Relaxed structures from a DFT study of these cases:
- the etch step (*Si)SnF3 + F2(g) → *SiF + SnF4(g) (F2 breaking the last Sn-Si back bond; once the site has reacted with 2 F2; Sn in place of the reacting Si atom) on Si(100)-(2×1), with one F on each dimer atom
- the etch step F2(g) → F (on a further Si and a further Si) + F (on a further Si), with the surface's Si-Si parted (the first reaction of F2 near the Sn-Si back bond of (*Si)SnF3; once the site has reacted with 2 F2; Sn in place of the reacting Si atom) on Si(100)-(2×1), with one F on each dimer atom

They can include metastable forms, forms that only their symmetry keeps from distorting, and reference structures, such as a clean host or a free molecule. Many lattices were held, and may come from another functional. Learned potentials proposed many of the starting structures, and made any amorphous part.

A slab (8 F, 16 H, 55 Si and 1 Sn atoms), relaxed in r2SCAN+rVV10 with the first 32 atoms held:
80
Lattice="10.8715 0 0 0 10.8715 0 0 0 22.5" pbc="T T F"
H 0.806 0.806 6.004
H 6.24 0.804 6
H 1.912 1.912 6.004
H 7.35 1.914 6
H 3.523 3.523 6.004
H 8.957 3.522 6
H 4.63 4.63 6.004
H 10.068 4.632 6
H 0.804 6.24 6
H 6.241 6.241 6.004
H 1.914 7.35 6
H 7.348 7.348 6.004
H 3.522 8.957 6
H 8.959 8.959 6.004
H 4.632 10.068 6
H 10.066 10.066 6.004
Si 0 0 6.927
Si 5.436 0 6.927
Si 2.718 2.718 6.927
Si 8.154 2.718 6.927
Si 0 5.436 6.927
Si 5.436 5.436 6.927
Si 2.718 8.154 6.927
Si 8.154 8.154 6.927
Si 4.077 1.359 8.286
Si 9.513 1.359 8.286
Si 1.359 4.077 8.286
Si 6.795 4.077 8.286
Si 4.077 6.795 8.286
Si 9.513 6.795 8.286
Si 1.359 9.513 8.286
Si 6.795 9.513 8.286
Si 8.134 0.02 9.641
Si 5.448 2.705 9.648
Si 10.859 2.734 9.641
Si 8.169 5.418 9.636
Si 2.7 5.454 9.643
Si 0.023 8.13 9.642
Si 5.42 8.166 9.641
Si 2.736 10.857 9.635
Si 1.369 1.361 10.936
Si 4.069 4.082 10.947
Si 6.793 6.784 10.937
Si 9.513 9.509 10.922
Si 9.509 4.077 11.047
Si 4.076 9.516 11.046
Si 6.792 1.362 11.062
Si 1.363 6.79 11.071
Si -0.001 10.869 12.247
Si 2.712 2.724 12.282
Si 5.427 5.439 12.279
Si 8.155 8.153 12.25
Si 8.16 2.721 12.443
Si 10.851 5.434 12.445
Si 2.718 8.175 12.442
Si 5.432 10.864 12.443
Si 9.549 1.284 13.709
Si 4.026 1.394 13.728
Si 1.313 3.968 13.716
Si 6.756 4.127 13.726
Si 4.183 6.839 13.711
Si 9.455 6.851 13.72
Si 6.868 9.475 13.711
Si 1.299 9.569 13.718
Si 2.208 0.495 14.928
Si 0.459 2.17 14.926
Si 7.654 5.944 14.928
Si 5.978 7.693 14.925
Si 10.368 8.657 14.921
Si 8.657 10.368 14.918
Si 5.094 3.058 14.997
Sn 3.23 4.923 15.132
F 2.599 0.106 16.432
F 5.636 2.518 16.402
F 0.079 2.567 16.43
F 8.042 5.554 16.432
F 5.574 8.071 16.427
F 10.76 8.268 16.424
F 8.264 10.764 16.42
F 2.71 5.45 16.918

A slab (10 F, 16 H, 55 Si and 1 Sn atoms), relaxed in r2SCAN+rVV10 with the first 32 atoms held:
82
Lattice="10.8715 0 0 0 10.8715 0 0 0 25" pbc="T T F"
H 0.806 0.806 6.004
H 6.24 0.804 6
H 1.912 1.912 6.004
H 7.35 1.914 6
H 3.523 3.523 6.004
H 8.957 3.522 6
H 4.63 4.63 6.004
H 10.068 4.632 6
H 0.804 6.24 6
H 6.241 6.241 6.004
H 1.914 7.35 6
H 7.348 7.348 6.004
H 3.522 8.957 6
H 8.959 8.959 6.004
H 4.632 10.068 6
H 10.066 10.066 6.004
Si 0 0 6.927
Si 5.436 0 6.927
Si 2.718 2.718 6.927
Si 8.154 2.718 6.927
Si 0 5.436 6.927
Si 5.436 5.436 6.927
Si 2.718 8.154 6.927
Si 8.154 8.154 6.927
Si 4.077 1.359 8.286
Si 9.513 1.359 8.286
Si 1.359 4.077 8.286
Si 6.795 4.077 8.286
Si 4.077 6.795 8.286
Si 9.513 6.795 8.286
Si 1.359 9.513 8.286
Si 6.795 9.513 8.286
Si 8.138 0.016 9.643
Si 5.453 2.7 9.645
Si 10.863 2.735 9.637
Si 8.161 5.424 9.636
Si 2.695 5.458 9.645
Si 5.418 8.163 9.638
Si 2.73 10.864 9.636
Si 0.025 8.129 9.651
Si 1.368 1.371 10.947
Si 4.071 4.081 10.935
Si 6.783 6.787 10.947
Si 9.516 9.509 10.935
Si 9.518 4.087 11.03
Si 4.068 9.51 11.031
Si 6.795 1.36 11.063
Si 1.368 6.788 11.088
Si 0.006 0.004 12.261
Si 2.737 2.734 12.288
Si 5.419 5.418 12.286
Si 8.149 8.149 12.261
Si 8.183 2.728 12.421
Si 5.427 10.844 12.423
Si 10.842 5.432 12.454
Si 2.724 8.186 12.456
Si 9.54 1.287 13.712
Si 4.007 1.353 13.702
Si 1.292 3.918 13.709
Si 6.802 4.149 13.698
Si 4.236 6.862 13.71
Si 9.464 6.871 13.737
Si 6.867 9.485 13.714
Si 1.285 9.564 13.739
Si 2.201 0.475 14.948
Si 5.401 2.757 14.943
Si 7.682 5.952 14.946
Si 8.657 10.369 14.917
Si 0.446 2.141 14.953
Si 6.014 7.705 14.954
Si 10.365 8.662 14.964
Sn 2.627 5.526 15.2
F 1.221 6.934 15.241
F 4.45 3.708 15.843
F 6.265 1.893 15.96
F 2.624 0.102 16.446
F 0.075 2.575 16.448
F 8.055 5.526 16.443
F 5.579 8.074 16.45
F 8.279 10.748 16.426
F 10.542 8.485 16.541
F 2.757 5.397 17.101

A slab (12 F, 16 H, 55 Si and 1 Sn atoms), relaxed in r2SCAN+rVV10 with the first 32 atoms held:
84
Lattice="10.8715 0 0 0 10.8715 0 0 0 25" pbc="T T F"
H 0.806 0.806 6.004
H 6.24 0.804 6
H 1.912 1.912 6.004
H 7.35 1.914 6
H 3.523 3.523 6.004
H 8.957 3.522 6
H 4.63 4.63 6.004
H 10.068 4.632 6
H 0.804 6.24 6
H 6.241 6.241 6.004
H 1.914 7.35 6
H 7.348 7.348 6.004
H 3.522 8.957 6
H 8.959 8.959 6.004
H 4.632 10.068 6
H 10.066 10.066 6.004
Si 0 0 6.927
Si 5.436 0 6.927
Si 2.718 2.718 6.927
Si 8.154 2.718 6.927
Si 0 5.436 6.927
Si 5.436 5.436 6.927
Si 2.718 8.154 6.927
Si 8.154 8.154 6.927
Si 4.077 1.359 8.286
Si 9.513 1.359 8.286
Si 1.359 4.077 8.286
Si 6.795 4.077 8.286
Si 4.077 6.795 8.286
Si 9.513 6.795 8.286
Si 1.359 9.513 8.286
Si 6.795 9.513 8.286
Si 2.731 0.009 9.627
Si 8.124 0.024 9.646
Si 0.005 2.729 9.639
Si 2.704 5.445 9.645
Si 8.152 5.422 9.649
Si 0.022 8.125 9.636
Si 5.428 8.16 9.638
Si 5.45 2.699 9.65
Si 9.505 9.498 10.908
Si 1.386 1.378 10.968
Si 4.071 4.071 10.956
Si 9.523 4.068 11.026
Si 6.746 6.76 10.98
Si 4.114 9.569 10.996
Si 6.783 1.367 11.081
Si 1.38 6.796 11.06
Si 8.147 8.134 12.24
Si 10.87 10.856 12.224
Si 2.779 2.713 12.346
Si 2.747 8.249 12.345
Si 8.171 2.736 12.426
Si 5.37 5.395 12.363
Si 10.847 5.444 12.429
Si 5.418 0.003 12.481
Si 9.477 1.201 13.662
Si 1.199 3.849 13.657
Si 9.452 6.839 13.707
Si 4.162 6.958 13.681
Si 6.865 9.438 13.708
Si 1.322 9.572 13.671
Si 4.027 1.388 13.847
Si 6.792 4.122 13.753
F 2.953 6.526 14.75
Si 0.353 2.044 14.894
Si 10.425 8.615 14.872
Si 8.68 10.275 14.915
Si 2.171 0.458 14.981
Si 7.676 5.94 14.952
Si 5.989 7.676 14.959
F 6.77 1.368 15.132
Si 5.665 2.568 15.098
F 4.394 4.522 15.256
Sn 2.473 4.478 15.803
F 10.789 2.621 16.331
F 8.096 5.555 16.448
F 10.849 8.191 16.358
F 2.495 10.793 16.447
F 2.723 2.678 16.528
F 5.576 8.077 16.451
F 8.415 10.593 16.459
F 5.521 2.807 16.654
F 2.434 5.529 17.376

A slab (12 F, 16 H, 55 Si and 1 Sn atoms), relaxed in r2SCAN+rVV10 with the first 32 atoms held:
84
Lattice="10.8715 0 0 0 10.8715 0 0 0 25" pbc="T T F"
H 0.81 0.81 6
H 6.24 0.8 6
H 1.91 1.91 6
H 7.35 1.91 6
H 3.52 3.52 6
H 8.96 3.52 6
H 4.63 4.63 6
H 10.07 4.63 6
H 0.8 6.24 6
H 6.24 6.24 6
H 1.91 7.35 6
H 7.35 7.35 6
H 3.52 8.96 6
H 8.96 8.96 6
H 4.63 10.07 6
H 10.07 10.07 6
Si 0 0 6.93
Si 5.44 0 6.93
Si 2.72 2.72 6.93
Si 8.15 2.72 6.93
Si 0 5.44 6.93
Si 5.44 5.44 6.93
Si 2.72 8.15 6.93
Si 8.15 8.15 6.93
Si 4.08 1.36 8.29
Si 9.51 1.36 8.29
Si 1.36 4.08 8.29
Si 6.79 4.08 8.29
Si 4.08 6.79 8.29
Si 9.51 6.79 8.29
Si 1.36 9.51 8.29
Si 6.79 9.51 8.29
Si 5.454 2.698 9.643
Si 10.865 2.734 9.647
Si 8.172 5.413 9.624
Si 2.691 5.457 9.647
Si 0.017 8.131 9.65
Si 5.419 8.164 9.641
Si 8.134 0.015 9.651
Si 2.73 10.863 9.659
Si 4.097 4.105 10.924
Si 6.841 6.816 10.914
Si 9.528 9.521 10.943
Si 1.384 1.401 10.98
Si 9.486 4.061 11.036
Si 6.78 1.355 11.069
Si 1.339 6.772 11.082
Si 4.056 9.476 11.056
Si 5.49 5.448 12.215
Si 0.012 0.014 12.274
Si 2.792 2.773 12.315
Si 8.186 8.147 12.28
Si 10.788 5.43 12.443
Si 5.408 10.841 12.426
Si 8.141 2.725 12.453
Si 2.694 8.127 12.478
Si 9.482 1.245 13.723
Si 4.009 1.356 13.73
Si 1.221 3.882 13.653
Si 6.752 4.162 13.722
Si 4.263 6.806 13.659
Si 1.274 9.535 13.737
Si 6.842 9.462 13.696
Si 9.443 6.837 13.804
F 3.709 5.577 14.63
Si 2.191 0.446 14.936
Si 0.414 2.082 14.906
Si 8.613 10.328 14.935
Si 5.42 2.714 15.009
Si 7.624 5.95 14.994
Si 5.97 7.711 14.954
Si 10.348 8.664 14.966
F 1.881 7.203 15.353
F 6.447 1.76 15.774
Sn 1.586 5.303 15.766
F 4.562 3.463 16.122
F 10.553 5.573 16.106
F 2.598 0.111 16.445
F 0.159 2.609 16.405
F 5.52 8.126 16.431
F 7.854 5.522 16.512
F 10.639 8.45 16.52
F 8.271 10.674 16.457
F 2.396 5.162 17.473

A slab (10 F, 16 H and 55 Si atoms), relaxed in r2SCAN+rVV10 with the first 32 atoms held:
81
Lattice="10.8715 0 0 0 10.8715 0 0 0 25" pbc="T T F"
H 0.81 0.81 6
H 6.24 0.8 6
H 1.91 1.91 6
H 7.35 1.91 6
H 3.52 3.52 6
H 8.96 3.52 6
H 4.63 4.63 6
H 10.07 4.63 6
H 0.8 6.24 6
H 6.24 6.24 6
H 1.91 7.35 6
H 7.35 7.35 6
H 3.52 8.96 6
H 8.96 8.96 6
H 4.63 10.07 6
H 10.07 10.07 6
Si 0 0 6.93
Si 5.44 0 6.93
Si 2.72 2.72 6.93
Si 8.15 2.72 6.93
Si 0 5.44 6.93
Si 5.44 5.44 6.93
Si 2.72 8.15 6.93
Si 8.15 8.15 6.93
Si 4.08 1.36 8.29
Si 9.51 1.36 8.29
Si 1.36 4.08 8.29
Si 6.79 4.08 8.29
Si 4.08 6.79 8.29
Si 9.51 6.79 8.29
Si 1.36 9.51 8.29
Si 6.79 9.51 8.29
Si 8.131 0.019 9.645
Si 10.855 2.737 9.636
Si 2.704 5.452 9.646
Si 0.027 8.126 9.643
Si 5.427 8.153 9.649
Si 2.74 10.852 9.619
Si 5.454 2.71 9.652
Si 8.143 5.427 9.674
Si 1.345 1.327 10.906
Si 9.505 9.493 10.92
Si 4.066 4.076 10.951
Si 6.727 6.763 11.019
Si 4.105 9.538 11.019
Si 6.802 1.378 11.07
Si 9.528 4.085 11.056
Si 1.386 6.8 11.071
Si 2.721 2.663 12.219
Si 10.855 10.864 12.246
Si 8.16 8.136 12.26
Si 5.308 5.419 12.407
Si 2.749 8.22 12.408
Si 5.448 10.87 12.442
Si 8.166 2.749 12.451
Si 0.027 5.431 12.456
Si 9.564 1.307 13.709
Si 4.008 1.381 13.715
Si 1.366 3.892 13.662
Si 9.492 6.847 13.72
Si 6.937 9.526 13.705
Si 1.317 9.58 13.694
Si 6.768 4.158 13.752
Si 4.191 7.01 13.818
F 2.456 4.586 14.623
Si 2.207 0.481 14.943
Si 0.469 2.163 14.944
Si 6.096 7.766 14.95
Si 10.41 8.655 14.905
Si 8.723 10.38 14.931
Si 5.443 2.704 15.023
Si 7.707 5.964 14.954
F 3.286 6.725 15.118
F 6.428 1.666 15.741
F 4.671 3.478 16.173
F 2.613 0.071 16.437
F 0.074 2.59 16.437
F 10.798 8.271 16.411
F 8.092 5.557 16.454
F 5.699 8.145 16.454
F 8.392 10.69 16.465

A slab (10 F, 16 H and 55 Si atoms), relaxed in r2SCAN+rVV10 with the first 32 atoms held:
81
Lattice="10.8715 0 0 0 10.8715 0 0 0 25" pbc="T T F"
H 0.81 0.81 6
H 6.24 0.8 6
H 1.91 1.91 6
H 7.35 1.91 6
H 3.52 3.52 6
H 8.96 3.52 6
H 4.63 4.63 6
H 10.07 4.63 6
H 0.8 6.24 6
H 6.24 6.24 6
H 1.91 7.35 6
H 7.35 7.35 6
H 3.52 8.96 6
H 8.96 8.96 6
H 4.63 10.07 6
H 10.07 10.07 6
Si 0 0 6.93
Si 5.44 0 6.93
Si 2.72 2.72 6.93
Si 8.15 2.72 6.93
Si 0 5.44 6.93
Si 5.44 5.44 6.93
Si 2.72 8.15 6.93
Si 8.15 8.15 6.93
Si 4.08 1.36 8.29
Si 9.51 1.36 8.29
Si 1.36 4.08 8.29
Si 6.79 4.08 8.29
Si 4.08 6.79 8.29
Si 9.51 6.79 8.29
Si 1.36 9.51 8.29
Si 6.79 9.51 8.29
Si 8.13 0.019 9.645
Si -0.001 2.725 9.646
Si 8.173 5.411 9.621
Si 2.702 5.45 9.645
Si 0.024 8.123 9.642
Si 5.415 8.169 9.638
Si 2.725 0.008 9.672
Si 5.444 2.701 9.652
Si 6.827 6.807 10.906
Si 9.529 9.519 10.917
Si 1.391 1.427 11.017
Si 9.487 4.044 11.02
Si 4.076 4.088 10.952
Si 6.775 1.352 11.07
Si 1.353 6.768 11.07
Si 4.067 9.495 11.058
Si 5.49 5.433 12.218
Si 8.16 8.171 12.244
Si 0.015 10.866 12.256
Si 8.152 2.705 12.445
Si 2.734 2.844 12.406
Si 10.805 5.405 12.404
Si 5.402 10.859 12.449
Si 2.721 8.124 12.459
Si 9.498 1.215 13.704
Si 6.769 4.147 13.714
Si 4.262 6.784 13.666
Si 9.445 6.838 13.691
Si 1.305 9.536 13.715
Si 6.844 9.461 13.705
Si 3.997 1.387 13.754
Si 1.142 3.962 13.813
F 3.577 5.685 14.624
Si 0.384 2.06 14.949
Si 7.673 5.947 14.938
Si 5.991 7.686 14.944
Si 10.37 8.618 14.899
Si 8.641 10.301 14.928
Si 2.187 0.449 14.952
Si 5.448 2.712 15.028
F 1.431 4.867 15.112
F 6.489 1.73 15.744
F 4.672 3.478 16.18
F 8.091 5.534 16.428
F 5.569 8.088 16.436
F 10.759 8.229 16.403
F 2.588 0.06 16.453
F 0.004 2.461 16.452
F 8.323 10.63 16.461

A slab (14 F, 16 H, 55 Si and 1 Sn atoms), relaxed in r2SCAN+rVV10 with the first 32 atoms held:
86
Lattice="10.8715 0 0 0 10.8715 0 0 0 27.5" pbc="T T F"
H 0.81 0.81 6
H 6.24 0.8 6
H 1.91 1.91 6
H 7.35 1.91 6
H 3.52 3.52 6
H 8.96 3.52 6
H 4.63 4.63 6
H 10.07 4.63 6
H 0.8 6.24 6
H 6.24 6.24 6
H 1.91 7.35 6
H 7.35 7.35 6
H 3.52 8.96 6
H 8.96 8.96 6
H 4.63 10.07 6
H 10.07 10.07 6
Si 0 0 6.93
Si 5.44 0 6.93
Si 2.72 2.72 6.93
Si 8.15 2.72 6.93
Si 0 5.44 6.93
Si 5.44 5.44 6.93
Si 2.72 8.15 6.93
Si 8.15 8.15 6.93
Si 4.08 1.36 8.29
Si 9.51 1.36 8.29
Si 1.36 4.08 8.29
Si 6.79 4.08 8.29
Si 4.08 6.79 8.29
Si 9.51 6.79 8.29
Si 1.36 9.51 8.29
Si 6.79 9.51 8.29
Si 5.454 2.699 9.643
Si 10.864 2.734 9.645
Si 8.171 5.415 9.624
Si 2.692 5.458 9.647
Si 5.42 8.162 9.642
Si 8.134 0.016 9.651
Si 0.017 8.133 9.65
Si 2.729 10.862 9.66
Si 4.101 4.108 10.925
Si 6.842 6.816 10.919
Si 9.527 9.523 10.944
Si 1.379 1.4 10.977
Si 9.487 4.062 11.034
Si 6.782 1.358 11.07
Si 1.34 6.774 11.08
Si 4.057 9.474 11.058
Si 5.496 5.444 12.224
Si 0.012 0.014 12.277
Si 2.784 2.777 12.303
Si 8.183 8.154 12.282
Si 10.787 5.434 12.44
Si 5.408 10.845 12.423
Si 8.147 2.727 12.455
Si 2.695 8.123 12.481
Si 1.218 3.885 13.647
Si 9.482 1.245 13.729
Si 3.998 1.361 13.713
Si 6.764 4.161 13.736
Si 4.265 6.8 13.664
Si 1.274 9.533 13.738
Si 6.843 9.471 13.7
Si 9.443 6.843 13.8
F 3.724 5.568 14.642
Si 2.194 0.445 14.928
Si 0.421 2.08 14.899
Si 8.615 10.329 14.946
Si 5.44 2.68 14.991
Si 7.628 5.965 14.999
Si 5.97 7.718 14.951
Si 10.349 8.664 14.971
F 1.894 7.2 15.363
F 6.463 1.644 15.651
Sn 1.595 5.299 15.762
F 10.568 5.559 16.131
F 4.647 3.396 16.17
F 2.607 0.115 16.438
F 0.177 2.604 16.404
F 5.523 8.127 16.431
F 7.869 5.597 16.529
F 10.643 8.443 16.523
F 8.282 10.667 16.472
F 8.633 2.909 17.208
F 2.434 5.129 17.454
F 7.383 3.126 17.807

A slab (14 F, 16 H, 55 Si and 1 Sn atoms), relaxed in r2SCAN+rVV10 with the first 32 atoms held:
86
Lattice="10.8715 0 0 0 10.8715 0 0 0 27.5" pbc="T T F"
H 0.81 0.81 6
H 6.24 0.8 6
H 1.91 1.91 6
H 7.35 1.91 6
H 3.52 3.52 6
H 8.96 3.52 6
H 4.63 4.63 6
H 10.07 4.63 6
H 0.8 6.24 6
H 6.24 6.24 6
H 1.91 7.35 6
H 7.35 7.35 6
H 3.52 8.96 6
H 8.96 8.96 6
H 4.63 10.07 6
H 10.07 10.07 6
Si 0 0 6.93
Si 5.44 0 6.93
Si 2.72 2.72 6.93
Si 8.15 2.72 6.93
Si 0 5.44 6.93
Si 5.44 5.44 6.93
Si 2.72 8.15 6.93
Si 8.15 8.15 6.93
Si 4.08 1.36 8.29
Si 9.51 1.36 8.29
Si 1.36 4.08 8.29
Si 6.79 4.08 8.29
Si 4.08 6.79 8.29
Si 9.51 6.79 8.29
Si 1.36 9.51 8.29
Si 6.79 9.51 8.29
Si 8.141 0.015 9.644
Si 5.449 2.705 9.641
Si 10.853 2.74 9.649
Si 8.166 5.417 9.621
Si 5.418 8.16 9.643
Si 2.697 5.452 9.65
Si 0.023 8.132 9.66
Si 2.726 10.867 9.656
Si 4.106 4.11 10.938
Si 6.834 6.807 10.921
Si 6.768 1.333 11.048
Si 1.408 1.443 10.971
Si 9.459 4.056 11.041
Si 4.044 9.474 11.047
Si 9.531 9.534 10.954
Si 1.338 6.757 11.09
Si 5.502 5.436 12.25
Si 0.054 0.055 12.267
Si 2.84 2.747 12.333
Si 8.197 8.134 12.272
Si 10.769 5.412 12.447
Si 5.391 10.843 12.404
Si 8.042 2.773 12.454
Si 2.679 8.135 12.48
Si 9.286 1.123 13.557
Si 1.293 3.929 13.642
Si 6.785 9.408 13.644
Si 4.27 6.831 13.66
Si 4.146 1.417 13.76
Si 6.643 4.11 13.833
Si 9.43 6.82 13.803
Si 1.252 9.55 13.752
F 3.716 5.624 14.67
Si 2.401 0.342 14.913
Si 8.524 10.252 14.896
F 10.106 1.883 15.045
Si 7.626 5.914 15
Si 5.981 7.681 14.97
Si 10.323 8.649 14.967
Si 0.935 2.209 15.169
F 1.834 7.276 15.299
Si 5.167 2.993 15.436
F 3.556 3.133 15.835
Sn 1.665 5.367 15.756
F 10.609 5.496 16.071
F 5.878 1.787 16.207
F 5.544 4.222 16.429
F 5.55 8.15 16.434
F 2.85 10.748 16.375
F 8.203 10.801 16.361
F 7.983 5.59 16.515
F 10.599 8.462 16.526
F 0.896 2.755 16.664
F 2.45 5.381 17.473

A slab (14 F, 16 H, 55 Si and 1 Sn atoms), relaxed in r2SCAN+rVV10 with the first 32 atoms held:
86
Lattice="10.8715 0 0 0 10.8715 0 0 0 27.5" pbc="T T F"
H 0.81 0.81 6
H 6.24 0.8 6
H 1.91 1.91 6
H 7.35 1.91 6
H 3.52 3.52 6
H 8.96 3.52 6
H 4.63 4.63 6
H 10.07 4.63 6
H 0.8 6.24 6
H 6.24 6.24 6
H 1.91 7.35 6
H 7.35 7.35 6
H 3.52 8.96 6
H 8.96 8.96 6
H 4.63 10.07 6
H 10.07 10.07 6
Si 0 0 6.93
Si 5.44 0 6.93
Si 2.72 2.72 6.93
Si 8.15 2.72 6.93
Si 0 5.44 6.93
Si 5.44 5.44 6.93
Si 2.72 8.15 6.93
Si 8.15 8.15 6.93
Si 4.08 1.36 8.29
Si 9.51 1.36 8.29
Si 1.36 4.08 8.29
Si 6.79 4.08 8.29
Si 4.08 6.79 8.29
Si 9.51 6.79 8.29
Si 1.36 9.51 8.29
Si 6.79 9.51 8.29
Si 5.454 2.698 9.641
Si 10.865 2.734 9.647
Si 8.17 5.415 9.623
Si 2.69 5.46 9.646
Si 0.018 8.132 9.65
Si 5.419 8.164 9.642
Si 8.136 0.014 9.651
Si 2.731 10.861 9.659
Si 4.1 4.108 10.919
Si 6.84 6.817 10.918
Si 9.529 9.52 10.945
Si 1.383 1.398 10.979
Si 9.485 4.063 11.032
Si 6.78 1.354 11.066
Si 1.341 6.778 11.083
Si 4.056 9.474 11.06
Si 5.487 5.448 12.219
Si 0.017 0.011 12.279
Si 2.795 2.773 12.303
Si 8.185 8.148 12.284
Si 8.141 2.724 12.446
Si 10.786 5.435 12.436
Si 5.411 10.84 12.425
Si 2.695 8.127 12.488
Si 1.217 3.879 13.63
Si 9.475 1.239 13.717
Si 4.011 1.362 13.72
Si 6.756 4.162 13.719
Si 4.26 6.799 13.67
Si 6.842 9.462 13.702
Si 9.445 6.839 13.805
Si 1.28 9.538 13.753
F 3.708 5.577 14.65
Si 2.189 0.471 14.928
Si 0.406 2.087 14.884
Si 8.616 10.325 14.941
Si 5.428 2.71 15.001
Si 7.627 5.949 14.996
Si 5.972 7.707 14.958
Si 10.354 8.662 14.977
F 1.836 7.166 15.312
F 6.46 1.743 15.743
Sn 1.569 5.269 15.759
F 4.588 3.45 16.13
F 10.549 5.552 16.139
F 0.161 2.623 16.383
F 5.531 8.118 16.439
F 2.596 0.21 16.455
F 7.853 5.522 16.514
F 10.644 8.442 16.529
F 8.276 10.678 16.462
F 2.388 5.016 17.453
F 2.833 8.838 17.533
F 2.852 7.484 17.914

A slab (14 F, 16 H, 55 Si and 1 Sn atoms), relaxed in r2SCAN+rVV10 with the first 32 atoms held:
86
Lattice="10.8715 0 0 0 10.8715 0 0 0 27.5" pbc="T T F"
H 0.81 0.81 6
H 6.24 0.8 6
H 1.91 1.91 6
H 7.35 1.91 6
H 3.52 3.52 6
H 8.96 3.52 6
H 4.63 4.63 6
H 10.07 4.63 6
H 0.8 6.24 6
H 6.24 6.24 6
H 1.91 7.35 6
H 7.35 7.35 6
H 3.52 8.96 6
H 8.96 8.96 6
H 4.63 10.07 6
H 10.07 10.07 6
Si 0 0 6.93
Si 5.44 0 6.93
Si 2.72 2.72 6.93
Si 8.15 2.72 6.93
Si 0 5.44 6.93
Si 5.44 5.44 6.93
Si 2.72 8.15 6.93
Si 8.15 8.15 6.93
Si 4.08 1.36 8.29
Si 9.51 1.36 8.29
Si 1.36 4.08 8.29
Si 6.79 4.08 8.29
Si 4.08 6.79 8.29
Si 9.51 6.79 8.29
Si 1.36 9.51 8.29
Si 6.79 9.51 8.29
Si 8.135 0.015 9.65
Si 5.453 2.7 9.644
Si 10.865 2.734 9.648
Si 8.171 5.414 9.624
Si 2.692 5.457 9.647
Si 0.02 8.13 9.65
Si 5.418 8.165 9.641
Si 2.729 10.863 9.659
Si 4.098 4.107 10.926
Si 6.837 6.815 10.915
Si 9.529 9.521 10.94
Si 1.383 1.401 10.981
Si 9.486 4.063 11.035
Si 6.78 1.354 11.067
Si 1.343 6.773 11.083
Si 4.054 9.476 11.057
Si 5.484 5.452 12.224
Si 0.011 0.015 12.274
Si 2.794 2.771 12.313
Si 8.186 8.147 12.274
Si 8.141 2.725 12.449
Si 10.792 5.429 12.441
Si 5.408 10.841 12.423
Si 2.694 8.129 12.484
Si 1.222 3.877 13.649
Si 9.479 1.246 13.721
Si 4.008 1.352 13.73
Si 6.75 4.158 13.721
Si 4.261 6.811 13.675
Si 1.268 9.534 13.739
Si 6.844 9.462 13.688
Si 9.442 6.836 13.795
F 3.704 5.593 14.655
Si 2.188 0.443 14.935
Si 0.415 2.079 14.9
Si 8.609 10.329 14.932
Si 5.417 2.713 15.01
Si 7.631 5.943 14.989
Si 5.988 7.709 14.951
Si 10.339 8.662 14.965
F 1.815 7.184 15.295
F 6.444 1.76 15.776
Sn 1.57 5.29 15.768
F 4.559 3.462 16.121
F 10.543 5.548 16.135
F 2.592 0.111 16.447
F 0.168 2.614 16.398
F 5.592 8.13 16.444
F 7.857 5.523 16.509
F 10.602 8.44 16.523
F 8.261 10.677 16.453
F 2.405 5.167 17.465
F 3.353 8.132 17.615
F 2.024 8.112 18.064

A slab (14 F, 16 H, 55 Si and 1 Sn atoms), relaxed in r2SCAN+rVV10 with the first 32 atoms held:
86
Lattice="10.8715 0 0 0 10.8715 0 0 0 27.5" pbc="T T F"
H 0.81 0.81 6
H 6.24 0.8 6
H 1.91 1.91 6
H 7.35 1.91 6
H 3.52 3.52 6
H 8.96 3.52 6
H 4.63 4.63 6
H 10.07 4.63 6
H 0.8 6.24 6
H 6.24 6.24 6
H 1.91 7.35 6
H 7.35 7.35 6
H 3.52 8.96 6
H 8.96 8.96 6
H 4.63 10.07 6
H 10.07 10.07 6
Si 0 0 6.93
Si 5.44 0 6.93
Si 2.72 2.72 6.93
Si 8.15 2.72 6.93
Si 0 5.44 6.93
Si 5.44 5.44 6.93
Si 2.72 8.15 6.93
Si 8.15 8.15 6.93
Si 4.08 1.36 8.29
Si 9.51 1.36 8.29
Si 1.36 4.08 8.29
Si 6.79 4.08 8.29
Si 4.08 6.79 8.29
Si 9.51 6.79 8.29
Si 1.36 9.51 8.29
Si 6.79 9.51 8.29
Si 5.452 2.699 9.644
Si 10.865 2.735 9.648
Si 8.174 5.413 9.623
Si 2.691 5.457 9.647
Si 0.018 8.129 9.65
Si 5.42 8.164 9.641
Si 8.133 0.015 9.65
Si 2.729 10.865 9.658
Si 4.095 4.104 10.926
Si 6.842 6.816 10.913
Si 9.526 9.519 10.94
Si 1.383 1.403 10.98
Si 9.488 4.063 11.038
Si 6.78 1.355 11.069
Si 1.34 6.771 11.083
Si 4.056 9.478 11.054
Si 5.491 5.448 12.212
Si 0.009 0.014 12.267
Si 2.788 2.774 12.319
Si 8.185 8.147 12.281
Si 10.79 5.429 12.45
Si 5.407 10.843 12.426
Si 8.141 2.725 12.452
Si 2.694 8.13 12.473
Si 9.479 1.24 13.717
Si 4.006 1.356 13.732
Si 1.214 3.873 13.665
Si 6.75 4.161 13.722
Si 4.263 6.807 13.652
Si 1.269 9.537 13.727
Si 6.839 9.46 13.695
Si 9.441 6.838 13.805
F 3.699 5.575 14.613
Si 2.19 0.439 14.934
Si 0.406 2.07 14.912
Si 8.61 10.325 14.933
Si 5.415 2.717 15.011
Si 7.622 5.949 14.996
Si 5.968 7.708 14.953
Si 10.35 8.665 14.966
F 1.855 7.2 15.308
F 6.442 1.766 15.779
Sn 1.589 5.306 15.772
F 4.559 3.47 16.122
F 10.567 5.568 16.161
F 2.61 0.072 16.432
F 0.117 2.591 16.406
F 5.516 8.125 16.429
F 7.855 5.524 16.515
F 10.647 8.457 16.519
F 8.26 10.672 16.453
F 2.46 5.27 17.46
F 2.349 2.98 18.259
F 2.131 1.681 18.757
